Relaxed structures from a DFT study of Mo on Ta's site at the coherent twin boundary on (112) in Ta (Im-3m)

They can include metastable forms and reference structures, such as a clean host or a free molecule. Learned potentials proposed many of the starting structures, and made any amorphous part.

A guest at one site (MoTa155), relaxed in r2SCAN with the slip held:
156
Lattice="0 -9.348 0 8.5867 4.674 0 0 0 35.1495" pbc="T T T"
Ta 0.5 -7.011 0.661
Ta 3.362 -7.011 0.658
Ta 0.498 -2.337 0.662
Ta 3.36 -2.337 0.66
Ta 6.225 -2.337 0.66
Ta 6.224 2.337 0.66
Ta 2.411 -4.674 2.014
Ta 5.273 -4.673 2.007
Ta 8.135 -4.672 2.012
Ta 2.411 0 2.014
Ta 5.273 -0.001 2.007
Ta 8.135 -0.002 2.012
Ta 1.451 -7.011 3.359
Ta 1.454 -2.337 3.364
Ta 4.314 -2.337 3.361
Ta 7.178 -2.337 3.37
Ta 4.314 2.337 3.356
Ta 7.181 2.337 3.36
Ta 0.494 -4.676 4.719
Ta 3.357 -4.671 4.713
Ta 6.215 -4.672 4.706
Ta 0.494 0.002 4.719
Ta 3.357 -0.003 4.713
Ta 6.215 -0.002 4.706
Ta 2.392 -7.011 6.038
Ta 2.386 -2.337 6.082
Ta 5.252 -2.337 6.069
Ta 8.117 -2.337 6.088
Ta 5.247 2.337 6.058
Ta 8.119 2.337 6.07
Ta 1.417 -4.698 7.388
Ta 4.285 -4.686 7.373
Ta 7.147 -4.701 7.355
Ta 1.417 0.024 7.388
Ta 4.285 0.012 7.373
Ta 7.147 0.027 7.355
Mo 0.564 -7.011 8.743
Ta 3.345 -7.011 8.755
Ta 0.58 -2.337 8.779
Ta 3.477 -2.337 8.775
Ta 6.393 -2.337 8.763
Ta 6.267 2.337 8.774
Ta 2.013 -4.662 10.127
Ta 4.876 -4.677 10.11
Ta 7.745 -4.683 10.1
Ta 2.013 -0.011 10.127
Ta 4.876 0.003 10.11
Ta 7.745 0.009 10.1
Ta 0.021 -7.011 11.474
Ta 2.866 -7.011 11.527
Ta 0.004 -2.337 11.517
Ta 2.878 -2.337 11.514
Ta 5.749 -2.337 11.501
Ta 5.723 2.337 11.529
Ta 0.957 -4.675 12.815
Ta 3.822 -4.671 12.822
Ta 6.688 -4.669 12.817
Ta 0.957 0.001 12.815
Ta 3.822 -0.003 12.822
Ta 6.688 -0.005 12.817
Ta 1.923 -7.011 14.173
Ta 1.932 -2.337 14.173
Ta 4.796 -2.337 14.176
Ta 7.657 -2.337 14.162
Ta 4.784 2.337 14.181
Ta 7.651 2.337 14.171
Ta 0.023 -4.675 15.522
Ta 2.885 -4.673 15.525
Ta 5.748 -4.674 15.524
Ta 0.023 0.001 15.522
Ta 2.885 -0.001 15.525
Ta 5.748 0 15.524
Ta 0.975 -7.011 16.872
Ta 3.839 -7.011 16.877
Ta 0.978 -2.337 16.871
Ta 3.839 -2.337 16.877
Ta 6.7 -2.337 16.874
Ta 6.702 2.337 16.872
Ta 1.925 -4.674 18.224
Ta 4.788 -4.673 18.226
Ta 7.65 -4.674 18.224
Ta 1.925 0 18.224
Ta 4.788 -0.001 18.226
Ta 7.65 0 18.224
Ta 0.012 -7.011 19.574
Ta 2.875 -7.011 19.576
Ta 0.013 -2.337 19.574
Ta 2.874 -2.337 19.577
Ta 5.736 -2.337 19.576
Ta 5.738 2.337 19.575
Ta 0.967 -4.674 20.924
Ta 3.829 -4.674 20.926
Ta 6.691 -4.674 20.926
Ta 0.967 0 20.924
Ta 3.829 0 20.926
Ta 6.691 0 20.926
Ta 1.926 -7.011 22.276
Ta 1.925 -2.337 22.276
Ta 4.788 -2.337 22.277
Ta 7.651 -2.337 22.276
Ta 4.789 2.337 22.277
Ta 7.651 2.337 22.276
Ta 0.03 -4.674 23.631
Ta 2.892 -4.674 23.631
Ta 5.754 -4.674 23.631
Ta 0.03 0 23.631
Ta 2.892 0 23.631
Ta 5.754 0 23.631
Ta 0.981 -7.011 24.939
Ta 3.844 -7.011 24.939
Ta 0.981 -2.337 24.939
Ta 3.843 -2.337 24.939
Ta 6.706 -2.337 24.938
Ta 6.706 2.337 24.939
Ta 1.838 -4.674 26.342
Ta 4.7 -4.674 26.343
Ta 7.562 -4.674 26.343
Ta 1.838 0 26.342
Ta 4.7 0 26.343
Ta 7.562 0 26.343
Ta 0.409 -7.011 27.692
Ta 3.272 -7.011 27.692
Ta 0.41 -2.337 27.692
Ta 3.272 -2.337 27.692
Ta 6.134 -2.337 27.691
Ta 6.134 2.337 27.692
Ta 2.417 -4.674 29.095
Ta 5.279 -4.674 29.095
Ta 8.142 -4.674 29.095
Ta 2.417 0 29.095
Ta 5.279 0 29.095
Ta 8.142 0 29.095
Ta 1.466 -7.011 30.404
Ta 1.466 -2.337 30.403
Ta 4.329 -2.337 30.402
Ta 7.191 -2.337 30.403
Ta 4.328 2.337 30.403
Ta 7.19 2.337 30.403
Ta 0.501 -4.674 31.758
Ta 3.363 -4.674 31.757
Ta 6.225 -4.674 31.758
Ta 0.501 0 31.758
Ta 3.363 0 31.757
Ta 6.225 0 31.758
Ta 2.405 -7.011 33.109
Ta 2.404 -2.337 33.109
Ta 5.267 -2.337 33.108
Ta 8.129 -2.337 33.109
Ta 5.267 2.337 33.108
Ta 8.129 2.337 33.109
Ta 1.448 -4.673 34.46
Ta 4.311 -4.673 34.457
Ta 7.172 -4.673 34.459
Ta 1.448 0 34.46
Ta 4.311 -0.001 34.457
Ta 7.172 -0.001 34.459

A guest at one site (MoTa155), relaxed in r2SCAN with the slip held:
156
Lattice="0 -9.348 0 8.5867 4.674 0 0 0 35.1495" pbc="T T T"
Ta 0.497 -7.014 0.663
Ta 3.359 -7.011 0.664
Ta 0.497 -2.334 0.663
Ta 3.359 -2.337 0.664
Ta 6.223 -2.339 0.658
Ta 6.223 2.339 0.658
Ta 2.41 -4.674 2.018
Ta 5.272 -4.674 2.016
Ta 8.135 -4.674 2.024
Ta 2.403 0 2.007
Ta 5.266 0 2.004
Ta 8.136 0 2.012
Ta 1.451 -7.015 3.368
Ta 1.451 -2.333 3.368
Ta 4.315 -2.338 3.364
Ta 7.173 -2.34 3.357
Ta 4.315 2.338 3.364
Ta 7.173 2.34 3.357
Ta 0.494 -4.674 4.707
Ta 3.348 -4.674 4.724
Ta 6.219 -4.674 4.717
Ta 3.363 0 4.68
Ta 6.209 0 4.705
Ta 0.511 0 4.769
Ta 8.09 -2.312 6.045
Ta 8.09 2.312 6.045
Ta 2.369 -7.052 6.084
Ta 2.369 -2.296 6.084
Ta 5.239 -2.332 6.068
Ta 5.239 2.332 6.068
Ta 1.441 -4.674 7.362
Ta 4.306 -4.674 7.365
Ta 7.215 -4.674 7.366
Mo 1.426 0 7.379
Ta 4.239 0 7.373
Ta 7.15 0 7.363
Ta 0.592 -7.036 8.73
Ta 0.592 -2.312 8.73
Ta 3.459 -6.999 8.782
Ta 3.459 -2.349 8.782
Ta 6.319 -2.335 8.765
Ta 6.319 2.335 8.765
Ta 2.015 -4.674 10.108
Ta 4.882 -4.674 10.119
Ta 7.738 -4.674 10.116
Ta 2.031 0 10.069
Ta 4.896 0 10.111
Ta 7.755 0 10.101
Ta 0.012 -7.012 11.503
Ta 2.873 -7.015 11.515
Ta 0.012 -2.336 11.503
Ta 2.873 -2.333 11.515
Ta 5.737 -2.337 11.513
Ta 5.737 2.337 11.513
Ta 0.959 -4.674 12.815
Ta 3.823 -4.674 12.822
Ta 6.688 -4.674 12.819
Ta 0.965 0 12.808
Ta 3.825 0 12.814
Ta 6.687 0 12.821
Ta 1.926 -7.012 14.171
Ta 1.926 -2.336 14.171
Ta 4.789 -2.336 14.175
Ta 7.652 -2.337 14.172
Ta 4.789 2.336 14.175
Ta 7.652 2.337 14.172
Ta 0.021 -4.674 15.522
Ta 2.884 -4.674 15.524
Ta 5.748 -4.674 15.526
Ta 0.023 0 15.521
Ta 2.883 0 15.523
Ta 5.746 0 15.527
Ta 0.976 -7.011 16.872
Ta 3.838 -7.011 16.874
Ta 0.976 -2.337 16.872
Ta 3.838 -2.337 16.874
Ta 6.701 -2.337 16.874
Ta 6.701 2.337 16.874
Ta 1.925 -4.674 18.223
Ta 4.787 -4.674 18.225
Ta 7.649 -4.674 18.225
Ta 1.925 0 18.224
Ta 4.787 0 18.225
Ta 7.65 0 18.225
Ta 0.011 -7.011 19.576
Ta 2.873 -7.011 19.576
Ta 0.011 -2.337 19.576
Ta 2.873 -2.337 19.576
Ta 5.735 -2.337 19.576
Ta 5.735 2.337 19.576
Ta 0.966 -4.674 20.925
Ta 3.829 -4.674 20.926
Ta 6.691 -4.674 20.926
Ta 0.966 0 20.925
Ta 3.828 0 20.926
Ta 6.691 0 20.926
Ta 1.925 -7.011 22.276
Ta 1.925 -2.337 22.276
Ta 4.787 -2.337 22.277
Ta 7.65 -2.337 22.277
Ta 4.787 2.337 22.277
Ta 7.65 2.337 22.277
Ta 0.029 -4.674 23.631
Ta 2.891 -4.674 23.631
Ta 5.753 -4.674 23.632
Ta 0.029 0 23.632
Ta 2.891 0 23.632
Ta 5.753 0 23.632
Ta 0.981 -7.011 24.939
Ta 3.843 -7.011 24.939
Ta 0.981 -2.337 24.939
Ta 3.843 -2.337 24.939
Ta 6.705 -2.337 24.939
Ta 6.705 2.337 24.939
Ta 1.837 -4.674 26.343
Ta 4.699 -4.674 26.344
Ta 7.562 -4.674 26.344
Ta 1.837 0 26.343
Ta 4.699 0 26.344
Ta 7.562 0 26.343
Ta 0.408 -7.011 27.693
Ta 3.27 -7.011 27.692
Ta 0.408 -2.337 27.693
Ta 3.27 -2.337 27.692
Ta 6.133 -2.337 27.693
Ta 6.133 2.337 27.693
Ta 2.416 -4.674 29.096
Ta 5.278 -4.674 29.096
Ta 8.14 -4.674 29.096
Ta 2.415 0 29.097
Ta 5.278 0 29.096
Ta 8.139 0 29.097
Ta 1.465 -7.011 30.405
Ta 1.465 -2.337 30.405
Ta 4.327 -2.337 30.403
Ta 7.19 -2.337 30.404
Ta 4.327 2.337 30.403
Ta 7.19 2.337 30.404
Ta 0.5 -4.674 31.761
Ta 3.362 -4.674 31.76
Ta 6.224 -4.674 31.759
Ta 0.5 0 31.759
Ta 3.362 0 31.759
Ta 6.224 0 31.76
Ta 2.402 -7.011 33.111
Ta 2.402 -2.337 33.111
Ta 5.265 -2.338 33.108
Ta 8.127 -2.338 33.111
Ta 5.265 2.338 33.108
Ta 8.127 2.338 33.111
Ta 1.448 -4.674 34.463
Ta 4.309 -4.674 34.462
Ta 7.173 -4.674 34.46
Ta 1.447 0 34.461
Ta 4.31 0 34.456
Ta 7.172 0 34.462

A guest at one site (MoTa155), relaxed in r2SCAN with the slip held:
156
Lattice="0 -9.348 0 8.5867 4.674 0 0 0 35.1495" pbc="T T T"
Ta 0.499 -7.011 0.676
Ta 3.352 -7.011 0.656
Ta 0.497 -2.337 0.663
Ta 3.358 -2.337 0.666
Ta 6.221 -2.337 0.664
Ta 6.215 2.337 0.654
Ta 2.408 -4.678 2.022
Ta 5.271 -4.672 2.012
Ta 8.128 -4.67 2.005
Ta 2.408 0.004 2.022
Ta 5.271 -0.002 2.012
Ta 8.128 -0.004 2.005
Ta 4.327 2.337 3.327
Ta 1.471 -7.011 3.416
Ta 1.456 -2.337 3.359
Ta 4.31 -2.337 3.372
Ta 7.182 -2.337 3.365
Ta 7.178 2.337 3.357
Ta 3.339 -4.712 4.731
Ta 6.207 -4.674 4.709
Ta 0.474 -4.649 4.693
Ta 0.474 -0.025 4.693
Ta 3.339 0.038 4.731
Ta 6.207 0 4.709
Mo 2.389 -7.011 6.047
Ta 2.391 -2.337 6.059
Ta 5.266 -2.337 6.056
Ta 8.17 -2.337 6.057
Ta 5.207 2.337 6.054
Ta 8.105 2.337 6.065
Ta 1.46 -4.711 7.338
Ta 1.46 0.037 7.338
Ta 4.325 -4.651 7.373
Ta 7.176 -4.675 7.362
Ta 4.325 -0.023 7.373
Ta 7.176 0.001 7.362
Ta 3.416 -7.011 8.704
Ta 0.573 -7.011 8.794
Ta 0.586 -2.337 8.75
Ta 3.44 -2.337 8.763
Ta 6.308 -2.337 8.763
Ta 6.295 2.337 8.755
Ta 2.012 -4.679 10.102
Ta 4.873 -4.676 10.109
Ta 7.736 -4.678 10.112
Ta 2.012 0.005 10.102
Ta 4.873 0.002 10.109
Ta 7.736 0.004 10.112
Ta 0.005 -7.011 11.522
Ta 2.868 -7.011 11.497
Ta 0.009 -2.337 11.506
Ta 2.869 -2.337 11.513
Ta 5.728 -2.337 11.516
Ta 5.736 2.337 11.512
Ta 0.962 -4.673 12.82
Ta 3.82 -4.676 12.818
Ta 6.683 -4.675 12.822
Ta 0.962 -0.001 12.82
Ta 3.82 0.002 12.818
Ta 6.683 0.001 12.822
Ta 1.928 -7.011 14.171
Ta 1.926 -2.337 14.174
Ta 4.787 -2.337 14.175
Ta 7.65 -2.337 14.178
Ta 4.788 2.337 14.173
Ta 7.651 2.337 14.175
Ta 0.023 -4.674 15.526
Ta 2.885 -4.675 15.524
Ta 5.746 -4.675 15.525
Ta 0.023 0 15.526
Ta 2.885 0.001 15.524
Ta 5.746 0.001 15.525
Ta 0.977 -7.011 16.875
Ta 3.84 -7.011 16.874
Ta 0.978 -2.337 16.874
Ta 3.84 -2.337 16.875
Ta 6.702 -2.337 16.875
Ta 6.703 2.337 16.877
Ta 1.927 -4.674 18.226
Ta 4.789 -4.674 18.226
Ta 7.652 -4.674 18.227
Ta 1.927 0 18.226
Ta 4.789 0 18.226
Ta 7.652 0 18.227
Ta 0.014 -7.011 19.577
Ta 2.876 -7.011 19.577
Ta 0.014 -2.337 19.578
Ta 2.876 -2.337 19.577
Ta 5.738 -2.337 19.577
Ta 5.739 2.337 19.578
Ta 0.97 -4.674 20.927
Ta 3.832 -4.674 20.927
Ta 6.694 -4.674 20.927
Ta 0.97 0 20.927
Ta 3.832 0 20.927
Ta 6.694 0 20.927
Ta 1.929 -7.011 22.278
Ta 1.929 -2.337 22.278
Ta 4.791 -2.337 22.278
Ta 7.653 -2.337 22.278
Ta 4.79 2.337 22.278
Ta 7.653 2.337 22.278
Ta 0.032 -4.674 23.633
Ta 2.894 -4.674 23.633
Ta 5.756 -4.674 23.633
Ta 0.032 0 23.633
Ta 2.894 0 23.633
Ta 5.756 0 23.633
Ta 0.983 -7.011 24.941
Ta 3.845 -7.011 24.941
Ta 0.983 -2.337 24.941
Ta 3.845 -2.337 24.94
Ta 6.708 -2.337 24.94
Ta 6.707 2.337 24.941
Ta 1.838 -4.674 26.345
Ta 4.7 -4.674 26.344
Ta 7.562 -4.674 26.345
Ta 1.838 0 26.345
Ta 4.7 0 26.344
Ta 7.562 0 26.345
Ta 0.407 -7.011 27.693
Ta 3.269 -7.011 27.695
Ta 0.406 -2.337 27.694
Ta 3.269 -2.337 27.693
Ta 6.131 -2.337 27.693
Ta 6.131 2.337 27.693
Ta 2.414 -4.673 29.098
Ta 5.275 -4.674 29.096
Ta 8.138 -4.674 29.097
Ta 2.414 -0.001 29.098
Ta 5.275 0 29.096
Ta 8.138 0 29.097
Ta 1.462 -7.011 30.405
Ta 1.463 -2.337 30.407
Ta 4.325 -2.337 30.405
Ta 7.187 -2.337 30.405
Ta 4.325 2.337 30.405
Ta 7.188 2.337 30.405
Ta 0.496 -4.675 31.761
Ta 3.359 -4.674 31.762
Ta 6.221 -4.673 31.758
Ta 0.496 0.001 31.761
Ta 3.359 0 31.762
Ta 6.221 -0.001 31.758
Ta 2.399 -7.011 33.111
Ta 2.401 -2.337 33.114
Ta 5.261 -2.337 33.111
Ta 8.125 -2.337 33.11
Ta 5.263 2.337 33.105
Ta 8.126 2.337 33.112
Ta 1.446 -4.677 34.464
Ta 4.309 -4.673 34.462
Ta 7.172 -4.673 34.456
Ta 1.446 0.003 34.464
Ta 4.309 -0.001 34.462
Ta 7.172 -0.001 34.456

A guest at one site (MoTa155), relaxed in r2SCAN with the slip held:
156
Lattice="0 -9.348 0 8.5867 4.674 0 0 0 35.1495" pbc="T T T"
Ta 0.47 -6.984 0.643
Ta 0.47 -2.364 0.643
Ta 3.337 -7.054 0.685
Ta 3.337 -2.294 0.685
Ta 6.204 -2.338 0.66
Ta 6.204 2.338 0.66
Ta 2.407 -4.674 2.004
Ta 5.28 -4.674 2
Ta 8.19 -4.674 2.009
Mo 2.405 0 2.002
Ta 5.211 0 2.003
Ta 8.121 0 2.008
Ta 1.474 -7.054 3.324
Ta 1.474 -2.294 3.324
Ta 7.194 -2.335 3.349
Ta 7.194 2.335 3.349
Ta 4.342 -6.983 3.365
Ta 4.342 -2.365 3.365
Ta 3.346 0 4.642
Ta 0.502 -4.674 4.685
Ta 3.355 -4.674 4.699
Ta 6.223 -4.674 4.699
Ta 0.487 0 4.731
Ta 6.219 0 4.692
Ta 2.395 -7.016 6.042
Ta 2.395 -2.332 6.042
Ta 8.117 -2.335 6.05
Ta 8.117 2.335 6.05
Ta 5.259 -2.333 6.054
Ta 5.259 2.333 6.054
Ta 4.303 0 7.348
Ta 1.443 -4.674 7.352
Ta 4.301 -4.674 7.356
Ta 7.172 -4.674 7.364
Ta 1.448 0 7.361
Ta 7.167 0 7.356
Ta 0.584 -7.011 8.757
Ta 3.447 -7.012 8.759
Ta 0.584 -2.337 8.757
Ta 3.447 -2.336 8.759
Ta 6.308 -2.335 8.765
Ta 6.308 2.335 8.765
Ta 2.017 -4.674 10.108
Ta 4.878 -4.674 10.109
Ta 7.739 -4.674 10.114
Ta 2.015 0 10.109
Ta 4.879 0 10.112
Ta 7.741 0 10.11
Ta 0.01 -7.01 11.514
Ta 2.872 -7.011 11.513
Ta 0.01 -2.338 11.514
Ta 2.872 -2.337 11.513
Ta 5.734 -2.336 11.515
Ta 5.734 2.336 11.515
Ta 0.961 -4.674 12.822
Ta 3.822 -4.674 12.821
Ta 6.685 -4.674 12.823
Ta 0.961 0 12.821
Ta 3.823 0 12.821
Ta 6.686 0 12.822
Ta 1.926 -7.011 14.176
Ta 1.926 -2.337 14.176
Ta 4.788 -2.337 14.177
Ta 7.651 -2.337 14.177
Ta 4.788 2.337 14.177
Ta 7.651 2.337 14.177
Ta 0.022 -4.674 15.528
Ta 2.885 -4.674 15.527
Ta 5.747 -4.674 15.527
Ta 0.023 0 15.528
Ta 2.885 0 15.528
Ta 5.747 0 15.528
Ta 0.978 -7.011 16.878
Ta 3.84 -7.011 16.877
Ta 0.978 -2.337 16.878
Ta 3.84 -2.337 16.877
Ta 6.702 -2.337 16.878
Ta 6.702 2.337 16.878
Ta 1.927 -4.674 18.229
Ta 4.789 -4.674 18.228
Ta 7.651 -4.674 18.229
Ta 1.926 0 18.229
Ta 4.789 0 18.229
Ta 7.651 0 18.229
Ta 0.013 -7.011 19.58
Ta 2.876 -7.011 19.58
Ta 0.013 -2.337 19.58
Ta 2.876 -2.337 19.58
Ta 5.738 -2.337 19.58
Ta 5.738 2.337 19.58
Ta 0.968 -4.674 20.93
Ta 3.831 -4.674 20.93
Ta 6.693 -4.674 20.93
Ta 0.968 0 20.93
Ta 3.831 0 20.93
Ta 6.693 0 20.93
Ta 1.927 -7.011 22.281
Ta 1.927 -2.337 22.281
Ta 4.789 -2.337 22.28
Ta 7.652 -2.337 22.28
Ta 4.789 2.337 22.28
Ta 7.652 2.337 22.28
Ta 0.031 -4.674 23.636
Ta 2.892 -4.674 23.636
Ta 5.755 -4.674 23.635
Ta 0.031 0 23.635
Ta 2.893 0 23.636
Ta 5.755 0 23.635
Ta 0.982 -7.011 24.944
Ta 3.844 -7.011 24.944
Ta 0.982 -2.337 24.944
Ta 3.844 -2.337 24.944
Ta 6.706 -2.336 24.942
Ta 6.706 2.336 24.942
Ta 1.837 -4.674 26.348
Ta 4.698 -4.674 26.347
Ta 7.559 -4.674 26.347
Ta 1.836 0 26.348
Ta 4.698 0 26.346
Ta 7.561 0 26.348
Ta 0.405 -7.012 27.697
Ta 3.267 -7.01 27.698
Ta 0.405 -2.336 27.697
Ta 3.267 -2.338 27.698
Ta 6.129 -2.338 27.694
Ta 6.129 2.338 27.694
Ta 2.412 -4.674 29.103
Ta 5.273 -4.674 29.101
Ta 8.139 -4.674 29.1
Ta 2.411 0 29.101
Ta 5.275 0 29.095
Ta 8.137 0 29.102
Ta 1.461 -7.014 30.41
Ta 1.461 -2.334 30.41
Ta 4.324 -2.338 30.409
Ta 7.187 -2.338 30.403
Ta 4.324 2.338 30.409
Ta 7.187 2.338 30.403
Ta 0.497 -4.674 31.763
Ta 3.358 -4.674 31.767
Ta 6.221 -4.674 31.765
Ta 0.498 0 31.776
Ta 3.352 0 31.757
Ta 6.215 0 31.755
Ta 2.397 -7.015 33.122
Ta 2.397 -2.333 33.122
Ta 5.26 -2.338 33.112
Ta 8.117 -2.341 33.105
Ta 5.26 2.338 33.112
Ta 8.117 2.341 33.105
Ta 4.318 0 34.426
Ta 1.447 -4.674 34.459
Ta 4.3 -4.674 34.471
Ta 7.173 -4.674 34.465
Ta 1.461 0 34.516
Ta 7.167 0 34.457

A guest at one site (MoTa155), relaxed in r2SCAN with the slip held:
156
Lattice="0 -9.348 0 8.5867 4.674 0 0 0 35.1495" pbc="T T T"
Mo 0.495 -7.011 0.655
Ta 3.301 -7.011 0.65
Ta 0.495 -2.337 0.655
Ta 3.37 -2.337 0.651
Ta 6.276 -2.337 0.659
Ta 6.208 2.337 0.659
Ta 5.286 -4.675 1.999
Ta 2.433 -4.646 2.015
Ta 8.153 -4.63 1.976
Ta 2.433 -0.028 2.015
Ta 5.286 0.001 1.999
Ta 8.153 -0.044 1.976
Ta 1.436 -7.011 3.294
Ta 1.449 -2.337 3.35
Ta 4.316 -2.337 3.35
Ta 4.31 2.337 3.342
Ta 7.183 2.337 3.335
Ta 7.164 -2.337 3.382
Ta 0.495 -4.677 4.688
Ta 3.36 -4.678 4.702
Ta 6.219 -4.675 4.697
Ta 0.495 0.003 4.688
Ta 3.36 0.004 4.702
Ta 6.219 0.001 4.697
Ta 2.388 -7.011 6.039
Ta 2.389 -2.337 6.05
Ta 5.252 2.337 6.049
Ta 8.115 2.337 6.045
Ta 5.258 -2.337 6.057
Ta 8.121 -2.337 6.054
Ta 1.439 -4.675 7.355
Ta 4.3 -4.675 7.362
Ta 7.164 -4.674 7.356
Ta 1.439 0.001 7.355
Ta 4.3 0.001 7.362
Ta 7.164 0 7.356
Ta 0.584 -7.011 8.761
Ta 3.444 -7.011 8.761
Ta 0.583 -2.337 8.759
Ta 3.444 -2.337 8.76
Ta 6.307 -2.337 8.766
Ta 6.308 2.337 8.761
Ta 2.014 -4.675 10.11
Ta 4.876 -4.675 10.112
Ta 7.738 -4.674 10.11
Ta 2.014 0.001 10.11
Ta 4.876 0.001 10.112
Ta 7.738 0 10.11
Ta 0.007 -7.011 11.514
Ta 2.87 -7.011 11.514
Ta 0.008 -2.337 11.513
Ta 2.87 -2.337 11.514
Ta 5.732 -2.337 11.515
Ta 5.732 2.337 11.514
Ta 0.959 -4.674 12.822
Ta 3.821 -4.674 12.822
Ta 6.683 -4.674 12.822
Ta 0.959 0 12.822
Ta 3.821 0 12.822
Ta 6.683 0 12.822
Ta 1.925 -7.011 14.177
Ta 1.925 -2.337 14.177
Ta 4.787 -2.337 14.177
Ta 7.649 -2.337 14.177
Ta 4.787 2.337 14.178
Ta 7.65 2.337 14.177
Ta 0.021 -4.674 15.528
Ta 2.883 -4.674 15.528
Ta 5.746 -4.674 15.528
Ta 0.021 0 15.528
Ta 2.883 0 15.528
Ta 5.746 0 15.528
Ta 0.977 -7.011 16.878
Ta 3.839 -7.011 16.878
Ta 0.977 -2.337 16.878
Ta 3.839 -2.337 16.878
Ta 6.701 -2.337 16.878
Ta 6.701 2.337 16.878
Ta 1.927 -4.674 18.229
Ta 4.789 -4.674 18.229
Ta 7.651 -4.674 18.229
Ta 1.927 0 18.229
Ta 4.789 0 18.229
Ta 7.651 0 18.229
Ta 0.014 -7.011 19.58
Ta 2.876 -7.011 19.581
Ta 0.014 -2.337 19.581
Ta 2.876 -2.337 19.581
Ta 5.738 -2.337 19.581
Ta 5.738 2.337 19.581
Ta 0.969 -4.674 20.93
Ta 3.832 -4.674 20.93
Ta 6.694 -4.674 20.931
Ta 0.969 0 20.93
Ta 3.832 0 20.93
Ta 6.694 0 20.931
Ta 1.928 -7.011 22.282
Ta 1.928 -2.337 22.282
Ta 4.79 -2.337 22.281
Ta 7.653 -2.337 22.282
Ta 4.791 2.337 22.281
Ta 7.653 2.337 22.282
Ta 0.032 -4.674 23.637
Ta 2.894 -4.674 23.637
Ta 5.757 -4.674 23.636
Ta 0.032 0 23.637
Ta 2.894 0 23.637
Ta 5.757 0 23.636
Ta 0.984 -7.011 24.944
Ta 3.845 -7.011 24.944
Ta 0.983 -2.337 24.946
Ta 3.845 -2.337 24.944
Ta 6.707 -2.337 24.944
Ta 6.708 2.337 24.944
Ta 1.839 -4.674 26.349
Ta 4.702 -4.673 26.346
Ta 7.563 -4.673 26.349
Ta 1.839 0 26.349
Ta 4.702 -0.001 26.346
Ta 7.563 -0.001 26.349
Ta 0.407 -7.011 27.697
Ta 3.27 -7.011 27.693
Ta 0.408 -2.337 27.7
Ta 3.269 -2.337 27.698
Ta 6.133 -2.337 27.697
Ta 6.133 2.337 27.699
Ta 2.414 -4.674 29.103
Ta 5.278 -4.673 29.096
Ta 8.139 -4.673 29.104
Ta 2.414 0 29.103
Ta 5.278 -0.001 29.096
Ta 8.139 -0.001 29.104
Ta 1.457 -7.011 30.405
Ta 1.462 -2.337 30.414
Ta 4.326 -2.337 30.409
Ta 7.189 -2.337 30.42
Ta 4.319 2.337 30.402
Ta 7.188 2.337 30.409
Ta 0.495 -4.677 31.771
Ta 3.359 -4.673 31.762
Ta 6.218 -4.67 31.757
Ta 0.495 0.003 31.771
Ta 3.359 -0.001 31.762
Ta 6.218 -0.004 31.757
Ta 2.413 -7.011 33.077
Ta 2.395 -2.337 33.124
Ta 5.267 -2.337 33.116
Ta 5.262 2.337 33.109
Ta 8.129 2.337 33.109
Ta 8.142 -2.337 33.165
Ta 7.145 -4.702 34.444
Ta 7.145 0.028 34.444
Ta 1.424 -4.718 34.483
Ta 4.292 -4.673 34.46
Ta 1.424 0.044 34.483
Ta 4.292 -0.001 34.46
